Relaxed structures from a DFT study of cleavage through a sheet of Zn on Si sites in the (111) plane of Si (Fd-3m); 1.95 Zn per nm² or 1 per 4 primitive cells of the plane, neutral cell, cut between atomic planes 2.36 Å apart

They can include metastable forms, forms that only their symmetry keeps from distorting, and reference structures, such as a clean host or a free molecule. Many lattices were held, and may come from another functional. Learned potentials proposed many of the starting structures, and made any amorphous part.

A slab (47 Si and 1 Zn atoms), relaxed in r2SCAN with the first 16 atoms held:
48
Lattice="7.6933 0 0 3.8467 6.6626 0 0 0 29" pbc="T T F"
Si 3.845 0 12.532
Si 7.692 0 12.532
Si 5.768 3.331 12.532
Si 9.615 3.331 12.532
Si 1.922 1.11 13.317
Si 5.768 1.11 13.317
Si 3.845 4.442 13.317
Si 7.692 4.442 13.317
Si 1.922 1.11 15.672
Si 5.768 1.11 15.672
Si 3.845 4.442 15.672
Si 7.692 4.442 15.672
Si 3.845 2.221 16.458
Si 7.692 2.221 16.458
Si 5.768 5.552 16.458
Si 9.615 5.552 16.458
Si 3.845 1.138 5.853
Si 7.692 1.138 5.852
Si 1.921 0.012 6.338
Si 5.768 0.012 6.338
Si 5.768 4.498 7.117
Si 9.615 4.498 7.117
Si 3.845 3.11 7.168
Si 7.692 3.11 7.169
Si 5.768 5.482 9.333
Si 9.615 5.482 9.333
Si 3.845 2.283 9.403
Si 7.692 2.283 9.404
Si 3.845 6.652 10.077
Si 7.692 6.653 10.077
Si 1.922 3.318 10.25
Si 5.768 3.318 10.25
Si 5.753 5.561 18.751
Si 9.63 5.561 18.751
Si 3.845 2.197 18.894
Si 7.692 2.213 18.893
Si 5.761 3.379 19.6
Si 9.622 3.379 19.6
Si 3.845 6.6 19.635
Si 7.692 6.556 19.646
Si 5.67 4.221 21.821
Si 9.713 4.221 21.821
Si 7.692 5.449 21.888
Si 3.845 5.729 21.876
Si 3.845 1.049 22.267
Si 2.076 2.237 23.049
Si 5.614 2.237 23.049
Zn 7.692 1.071 23.157

A slab (47 Si and 1 Zn atoms), relaxed in r2SCAN with the first 16 atoms held:
48
Lattice="7.6933 0 0 3.8467 6.6626 0 0 0 29" pbc="T T F"
Si 0 0 12.532
Si 3.847 0 12.532
Si 1.923 3.331 12.532
Si 5.77 3.331 12.532
Si 1.923 1.11 13.317
Si 5.77 1.11 13.317
Si 3.847 4.442 13.317
Si 7.693 4.442 13.317
Si 1.923 1.11 15.672
Si 5.77 1.11 15.672
Si 3.847 4.442 15.672
Si 7.693 4.442 15.672
Si 3.847 2.221 16.458
Si 7.693 2.221 16.458
Si 5.77 5.552 16.458
Si 9.617 5.552 16.458
Si 7.694 1.143 5.848
Si 3.848 1.142 5.853
Si 1.924 0.017 6.338
Si 5.772 0.017 6.337
Si 5.771 4.503 7.121
Si 9.617 4.502 7.119
Si 3.847 3.113 7.17
Si 7.694 3.113 7.167
Si 5.771 5.48 9.339
Si 9.617 5.482 9.335
Si 3.847 2.283 9.405
Si 7.695 2.282 9.401
Si 3.847 6.652 10.077
Si 7.694 6.652 10.078
Si 1.922 3.318 10.25
Si 5.772 3.315 10.25
Si 3.799 2.247 18.846
Si 7.657 2.242 18.78
Si 9.625 5.549 18.79
Si 5.725 5.583 18.845
Si 7.702 6.659 19.53
Si 5.749 3.345 19.571
Si 7.628 0.064 19.696
Si 9.528 3.358 19.695
Si 8.163 6.393 21.8
Si 6.434 0.752 21.918
Si 6.295 3.03 21.859
Si 8.337 4.048 21.917
Si 2.498 2.82 22.18
Zn 4.34 4.158 22.236
Si 4.578 6.423 22.182
Si 2.585 0.73 23.13

A slab (47 Si and 1 Zn atoms), relaxed in r2SCAN with the first 16 atoms held:
48
Lattice="7.6933 0 0 3.8467 6.6626 0 0 0 29" pbc="T T F"
Si 0 0 12.532
Si 3.847 0 12.532
Si 1.923 3.331 12.532
Si 5.77 3.331 12.532
Si 1.923 1.11 13.317
Si 5.77 1.11 13.317
Si 3.847 4.442 13.317
Si 7.693 4.442 13.317
Si 1.923 1.11 15.672
Si 5.77 1.11 15.672
Si 3.847 4.442 15.672
Si 7.693 4.442 15.672
Si 3.847 2.221 16.458
Si 7.693 2.221 16.458
Si 5.77 5.552 16.458
Si 9.617 5.552 16.458
Si 3.843 1.142 5.851
Si 7.69 1.142 5.854
Si 1.92 0.016 6.336
Si 5.766 0.016 6.336
Si 5.767 4.503 7.12
Si 9.614 4.502 7.118
Si 3.843 3.113 7.168
Si 7.69 3.114 7.169
Si 5.768 5.481 9.338
Si 9.614 5.483 9.334
Si 3.843 2.283 9.402
Si 7.691 2.283 9.403
Si 3.844 6.653 10.077
Si 7.692 6.653 10.078
Si 1.921 3.319 10.249
Si 5.767 3.316 10.25
Si 3.872 2.234 18.838
Si 7.7 2.237 18.773
Si 9.604 5.55 18.767
Si 5.712 5.594 18.897
Si 7.573 0.064 19.643
Si 5.809 3.345 19.595
Si 7.707 6.661 19.595
Si 9.612 3.348 19.651
Si 6.808 0.583 21.86
Si 6.337 2.891 21.854
Si 8.389 6.38 21.875
Si 2.613 3.005 22.025
Si 8.306 4.043 21.983
Si 2.485 0.7 22.453
Zn 4.579 4.198 22.712
Si 4.544 6.422 23.42

A periodic cell of the crystal with a sheet of the guest (ZnSi47), relaxed in r2SCAN with its height free:
{"group": "P3m1", "cell": {"a": 7.693, "c": 18.924}, "sites": [["Si", "1a", 0, 0, 0.4382], ["Si", "1a", 0, 0, 0.563], ["Si", "1a", 0, 0, 0.9353], ["Si", "1b", "1/3", "2/3", 0.2748], ["Si", "1b", "1/3", "2/3", 0.3985], ["Si", "1b", "1/3", "2/3", 0.7711], ["Si", "1b", "1/3", "2/3", 0.8961], ["Si", "1c", "2/3", "1/3", 0.1049], ["Si", "1c", "2/3", "1/3", 0.2297], ["Si", "1c", "2/3", "1/3", 0.6037], ["Si", "1c", "2/3", "1/3", 0.7276], ["Si", "3d", 0.1666, 0.3333, 0.7294], ["Si", "3d", 0.1667, 0.3335, 0.6046], ["Si", "3d", 0.168, 0.3361, 0.2308], ["Si", "3d", 0.1687, 0.3373, 0.1073], ["Si", "3d", 0.3324, 0.1662, 0.8945], ["Si", "3d", 0.3335, 0.1668, 0.3966], ["Si", "3d", 0.3337, 0.1668, 0.2718], ["Si", "3d", 0.3355, 0.1678, 0.7701], ["Si", "3d", 0.5, 0.0001, 0.5631], ["Si", "3d", 0.5002, 0.0005, 0.0622], ["Si", "3d", 0.5003, 0.0005, 0.4386], ["Si", "3d", 0.5004, 0.0009, 0.9371], ["Zn", "1a", 0, 0, 0.0588]]}
